Relaxed structures from a DFT study of these cases:
- the reaction Co(HCOO)* + HCOOH(g) → Co(HCOO)2* + H* (on O) at a top Co atom (originally bonded to 5 O) on bare CoO(100)
- the reaction Co(HCOO)2* + 2 H* (on O) → Co vacancy holding 2 H + Co(HCOO)2(g) at a top Co atom (originally bonded to 5 O) on bare CoO(100)
- the reaction Co* + 2 HCOOH(g) → Co vacancy holding 2 H + Co(HCOO)2(g) at a top Co atom (originally bonded to 5 O) on bare CoO(100)
- the etch reaction CoO(s) + 2 HCOOH(g) → Co(HCOO)2(g) + H2O(g) of bulk CoO (Fm-3m)
- a top Co atom (originally bonded to 5 O) carrying 1 HCOO (the surface has 1 H on its O atoms) on bare CoO(100)
- a top Co atom (originally bonded to 5 O) carrying 2 HCOO (the surface has 2 H on its O atoms) on bare CoO(100)

They can include metastable forms and reference structures, such as a clean host or a free molecule. Learned potentials proposed many of the starting structures, and made any amorphous part.

A slab (C2Co64H4O68), relaxed in r2SCAN+rVV10 with the first 32 atoms held:
138
Lattice="11.9444 0 0 2.9861 11.9028 0 0 0 25" pbc="T T F"
Co 1.493 1.45 6.023
Co 4.479 1.45 6.024
Co 7.465 1.45 6.023
Co 10.451 1.45 6.024
O 2.986 2.96 6
O 5.972 2.96 6
O 8.958 2.96 6
O 11.944 2.96 6
Co 1.493 4.425 6.023
Co 4.479 4.425 6.024
Co 7.465 4.425 6.024
Co 10.452 4.425 6.024
O 2.986 5.935 6
O 5.972 5.935 6
O 8.958 5.935 6
O 11.944 5.935 6
Co 4.479 7.401 6.023
Co 7.465 7.401 6.024
Co 10.451 7.401 6.024
Co 13.438 7.401 6.024
O 2.986 8.911 6
O 5.972 8.911 6
O 8.958 8.911 6
O 11.944 8.911 6
Co 4.479 10.377 6.023
Co 7.465 10.377 6.024
Co 10.451 10.377 6.023
Co 13.438 10.377 6.024
O 2.986 11.887 6
O 5.972 11.887 6
O 8.958 11.887 6
O 11.944 11.887 6
Co 2.98 0.023 8.096
Co 5.969 0.02 8.096
Co 8.958 0.026 8.094
Co 11.944 0.021 8.097
O 1.49 1.521 8.118
O 4.479 1.523 8.119
O 7.461 1.519 8.116
O 10.455 1.525 8.117
Co 2.986 3.003 8.101
Co 5.967 3.003 8.108
Co 8.958 2.998 8.092
Co 11.953 3.001 8.107
O 1.487 4.478 8.104
O 4.492 4.488 8.141
O 7.459 4.492 8.122
O 10.458 4.489 8.12
Co 2.988 5.975 8.096
Co 5.96 5.974 8.125
Co 8.959 5.97 8.09
Co 11.965 5.973 8.095
O 7.453 7.449 8.122
O 4.494 7.469 8.139
O 10.463 7.453 8.114
O 13.441 7.469 8.11
Co 2.981 8.948 8.112
Co 11.959 8.944 8.106
Co 5.963 8.953 8.116
Co 8.956 8.954 8.079
O 4.47 10.441 8.122
O 7.458 10.44 8.108
O 10.461 10.438 8.108
O 13.431 10.448 8.114
O 2.993 0.037 10.179
O 5.977 0.032 10.19
O 8.947 0.025 10.199
O 11.929 0.046 10.19
Co 1.492 1.514 10.224
Co 4.476 1.518 10.218
Co 7.458 1.513 10.218
Co 10.46 1.513 10.212
O 2.96 3.024 10.228
O 5.967 3.015 10.23
O 8.973 2.979 10.201
O 11.974 3.053 10.248
Co 1.544 4.528 10.242
Co 7.465 4.485 10.216
Co 10.465 4.478 10.212
O 8.973 5.937 10.186
O 2.958 5.975 10.157
O 11.995 5.958 10.223
Co 7.463 7.495 10.195
Co 10.435 7.493 10.178
O 11.952 8.918 10.227
O 2.939 8.982 10.227
O 5.962 8.959 10.241
O 8.965 8.975 10.154
Co 4.474 10.428 10.235
Co 7.449 10.44 10.216
Co 10.45 10.446 10.203
Co 13.429 10.442 10.22
Co 4.437 4.522 10.28
O 5.95 5.968 10.319
Co 4.424 7.461 10.251
Co 13.498 7.461 10.278
Co 11.651 6.033 12.189
O 7.58 7.514 12.237
O 4.368 7.675 12.229
Co 2.985 0.053 12.291
Co 5.958 0.069 12.295
Co 8.954 0.081 12.298
Co 11.961 0.076 12.289
O 1.492 1.51 12.295
O 4.484 1.494 12.317
O 7.467 1.537 12.336
O 10.437 1.534 12.333
Co 3.042 2.948 12.328
Co 6.016 3.01 12.325
Co 8.952 3.018 12.297
O 7.544 4.463 12.319
Co 6.283 5.992 12.336
Co 8.99 6.047 12.282
O 10.358 7.566 12.265
Co 8.925 9.047 12.286
Co 11.868 9.111 12.308
O 7.478 10.486 12.293
O 10.432 10.506 12.322
O 13.42 10.502 12.3
O 4.493 10.55 12.292
Co 11.849 2.96 12.355
O 4.501 4.346 12.409
O 10.43 4.503 12.371
O 13.062 7.455 12.417
Co 5.976 8.994 12.431
Co 3.024 9.143 12.489
O 1.439 4.277 12.564
Co 3.975 6.052 13.121
H 13.673 7.171 13.115
H 1.569 4.789 13.374
O 5.765 6.265 14.305
O 6.064 8.51 14.415
O 2.775 8.778 14.502
O 2.687 6.526 14.552
C 5.978 7.38 14.91
C 2.617 7.692 15.082
H 6.092 7.29 16.003
H 2.37 7.709 16.154

A slab (C2Co64H4O68), relaxed in r2SCAN+rVV10 with the first 32 atoms held:
138
Lattice="11.9444 0 0 2.9861 11.9028 0 0 0 25" pbc="T T F"
Co 1.493 1.45 6.023
Co 4.479 1.45 6.024
Co 7.465 1.45 6.023
Co 10.451 1.45 6.024
O 2.986 2.96 6
O 5.972 2.96 6
O 8.958 2.96 6
O 11.944 2.96 6
Co 1.493 4.425 6.023
Co 4.479 4.425 6.024
Co 7.465 4.425 6.024
Co 10.452 4.425 6.024
O 2.986 5.935 6
O 5.972 5.935 6
O 8.958 5.935 6
O 11.944 5.935 6
Co 4.479 7.401 6.023
Co 7.465 7.401 6.024
Co 10.451 7.401 6.024
Co 13.438 7.401 6.024
O 2.986 8.911 6
O 5.972 8.911 6
O 8.958 8.911 6
O 11.944 8.911 6
Co 4.479 10.377 6.023
Co 7.465 10.377 6.024
Co 10.451 10.377 6.023
Co 13.438 10.377 6.024
O 2.986 11.887 6
O 5.972 11.887 6
O 8.958 11.887 6
O 11.944 11.887 6
Co 2.981 0.024 8.099
Co 5.966 0.022 8.094
Co 8.964 0.02 8.095
Co 11.946 0.027 8.101
O 1.496 1.523 8.129
O 4.466 1.522 8.125
O 7.461 1.509 8.108
O 10.458 1.519 8.12
Co 2.979 3.005 8.114
Co 5.968 2.997 8.097
Co 8.96 2.996 8.089
Co 11.954 3.008 8.112
O 1.496 4.478 8.121
O 4.475 4.476 8.126
O 7.465 4.488 8.107
O 10.462 4.49 8.12
Co 2.981 5.98 8.093
Co 5.959 5.978 8.085
Co 8.962 5.972 8.089
Co 11.962 5.971 8.105
O 4.473 7.479 8.129
O 7.463 7.464 8.103
O 10.462 7.46 8.117
O 13.438 7.484 8.119
Co 2.989 8.942 8.129
Co 5.959 8.944 8.107
Co 11.954 8.947 8.108
Co 8.961 8.954 8.082
O 4.465 10.438 8.13
O 7.456 10.44 8.111
O 10.46 10.439 8.108
O 13.453 10.435 8.134
O 2.966 5.996 10.143
O 2.993 0.039 10.198
O 5.969 0.018 10.193
O 8.949 0.023 10.193
O 11.943 0.044 10.205
Co 1.492 1.53 10.237
Co 4.478 1.528 10.227
Co 7.46 1.51 10.207
Co 10.46 1.518 10.214
O 5.972 3.001 10.192
O 8.96 2.977 10.186
O 11.967 3.062 10.248
Co 4.431 4.524 10.224
Co 7.46 4.482 10.195
Co 10.447 4.485 10.219
O 5.969 5.986 10.172
O 8.952 5.971 10.174
O 11.968 5.973 10.227
Co 7.479 7.487 10.18
Co 10.439 7.48 10.202
O 5.965 8.937 10.21
O 11.949 8.936 10.228
O 8.963 8.973 10.173
Co 4.481 10.443 10.226
Co 7.452 10.444 10.214
Co 10.453 10.45 10.204
Co 13.44 10.436 10.234
O 2.951 3.029 10.32
Co 1.541 4.543 10.285
Co 4.444 7.429 10.302
Co 13.467 7.441 10.271
O 2.992 8.938 10.337
O 4.608 4.468 12.238
Co 6.137 6.022 12.185
Co 2.995 0.062 12.304
Co 5.976 0.076 12.293
Co 8.957 0.104 12.297
Co 11.948 0.056 12.311
O 1.486 1.503 12.337
O 4.526 1.489 12.318
O 10.434 1.537 12.331
O 7.476 1.561 12.324
Co 11.889 2.903 12.333
Co 6.013 3.029 12.305
Co 8.922 3.054 12.289
O 7.479 4.52 12.309
O 10.328 4.518 12.303
Co 8.935 6.034 12.309
Co 11.687 6.03 12.26
O 7.499 7.499 12.268
O 10.358 7.545 12.301
Co 5.965 9.024 12.318
Co 8.924 9.024 12.274
Co 11.852 9.125 12.328
O 4.516 10.511 12.297
O 7.463 10.456 12.314
O 10.421 10.517 12.329
O 13.413 10.529 12.298
Co 3.043 2.928 12.408
O 4.64 7.489 12.426
O 13.14 7.56 12.376
Co 3.017 9.084 12.423
O 1.135 4.508 12.526
H 13.656 7.192 13.122
H 1.628 4.601 13.356
Co 4.024 5.912 13.406
O 2.964 3.378 14.377
O 2.917 8.888 14.424
O 2.528 6.679 14.548
O 4.544 4.837 15.039
C 2.659 7.844 15.052
C 3.848 3.807 15.177
H 4.005 3.22 16.097
H 2.511 7.925 16.139

A slab (C2Co64H4O68), relaxed in r2SCAN+rVV10 with the first 32 atoms held:
138
Lattice="11.9444 0 0 2.9861 11.9028 0 0 0 25" pbc="T T F"
Co 1.493 1.45 6.023
Co 4.479 1.45 6.024
Co 7.465 1.45 6.023
Co 10.451 1.45 6.024
O 2.986 2.96 6
O 5.972 2.96 6
O 8.958 2.96 6
O 11.944 2.96 6
Co 1.493 4.425 6.023
Co 4.479 4.425 6.024
Co 7.465 4.425 6.024
Co 10.452 4.425 6.024
O 2.986 5.935 6
O 5.972 5.935 6
O 8.958 5.935 6
O 11.944 5.935 6
Co 4.479 7.401 6.023
Co 7.465 7.401 6.024
Co 10.451 7.401 6.024
Co 13.438 7.401 6.024
O 2.986 8.911 6
O 5.972 8.911 6
O 8.958 8.911 6
O 11.944 8.911 6
Co 4.479 10.377 6.023
Co 7.465 10.377 6.024
Co 10.451 10.377 6.023
Co 13.438 10.377 6.024
O 2.986 11.887 6
O 5.972 11.887 6
O 8.958 11.887 6
O 11.944 11.887 6
Co 2.979 0.023 8.093
Co 5.968 0.022 8.095
Co 8.96 0.023 8.095
Co 11.942 0.023 8.096
O 1.491 1.518 8.121
O 4.476 1.521 8.116
O 7.464 1.513 8.112
O 10.457 1.521 8.119
Co 2.983 3.005 8.103
Co 5.969 3.001 8.1
Co 8.961 2.998 8.092
Co 11.956 3.005 8.109
O 1.488 4.483 8.107
O 4.486 4.486 8.134
O 7.464 4.49 8.113
O 10.459 4.491 8.123
Co 2.985 5.979 8.094
Co 5.963 5.978 8.113
Co 8.965 5.971 8.091
Co 11.966 5.974 8.102
O 4.48 7.474 8.137
O 7.468 7.454 8.111
O 10.467 7.459 8.118
O 13.437 7.479 8.118
Co 2.983 8.938 8.129
Co 5.959 8.944 8.103
Co 11.956 8.945 8.11
Co 8.954 8.954 8.081
O 4.457 10.436 8.122
O 7.456 10.441 8.104
O 10.458 10.436 8.113
O 13.439 10.435 8.128
O 2.956 5.992 10.148
O 2.998 0.037 10.178
O 5.966 0.028 10.196
O 8.942 0.026 10.195
O 11.931 0.035 10.191
Co 1.493 1.519 10.23
Co 4.473 1.528 10.213
Co 7.46 1.514 10.212
Co 10.464 1.516 10.214
O 2.957 3.026 10.234
O 5.971 2.998 10.206
O 8.978 2.983 10.197
O 11.983 3.056 10.245
Co 4.445 4.534 10.243
Co 7.477 4.484 10.199
Co 10.471 4.481 10.222
O 5.992 5.976 10.249
O 8.989 5.958 10.193
O 11.999 5.965 10.24
Co 7.454 7.482 10.192
Co 10.425 7.498 10.187
O 11.941 8.921 10.241
O 5.952 8.951 10.192
O 8.942 8.976 10.168
Co 4.472 10.437 10.216
Co 7.444 10.447 10.209
Co 13.428 10.441 10.226
Co 10.441 10.45 10.208
Co 1.555 4.534 10.26
Co 4.442 7.423 10.302
Co 13.472 7.45 10.289
O 2.948 8.945 10.311
Co 11.618 6.063 12.206
Co 2.981 0.073 12.29
Co 5.959 0.087 12.296
Co 8.955 0.099 12.295
Co 11.959 0.066 12.294
O 1.49 1.492 12.294
O 4.486 1.515 12.319
O 10.441 1.544 12.323
O 7.471 1.551 12.33
Co 3.092 2.986 12.338
Co 6.024 3.032 12.293
Co 8.953 3.04 12.294
O 4.563 4.435 12.287
O 7.539 4.494 12.294
Co 8.909 6.055 12.28
O 7.465 7.53 12.264
O 4.526 7.574 12.343
O 10.297 7.56 12.286
Co 5.962 9.022 12.31
Co 8.899 9.044 12.281
Co 11.857 9.135 12.321
O 4.516 10.523 12.273
O 7.455 10.48 12.316
O 10.414 10.516 12.322
O 13.412 10.527 12.296
Co 11.868 2.963 12.353
O 10.441 4.502 12.357
Co 6.144 6.011 12.363
Co 3.016 9.092 12.414
O 13.043 7.491 12.451
O 1.48 4.249 12.582
H 13.592 7.22 13.215
H 1.578 4.757 13.4
Co 3.955 5.987 13.383
O 2.906 8.947 14.429
O 5.797 5.948 14.464
O 2.545 6.739 14.62
O 4.255 4.467 15.041
C 2.665 7.921 15.088
C 5.381 4.96 15.175
H 6.075 4.574 15.939
H 2.521 8.029 16.174
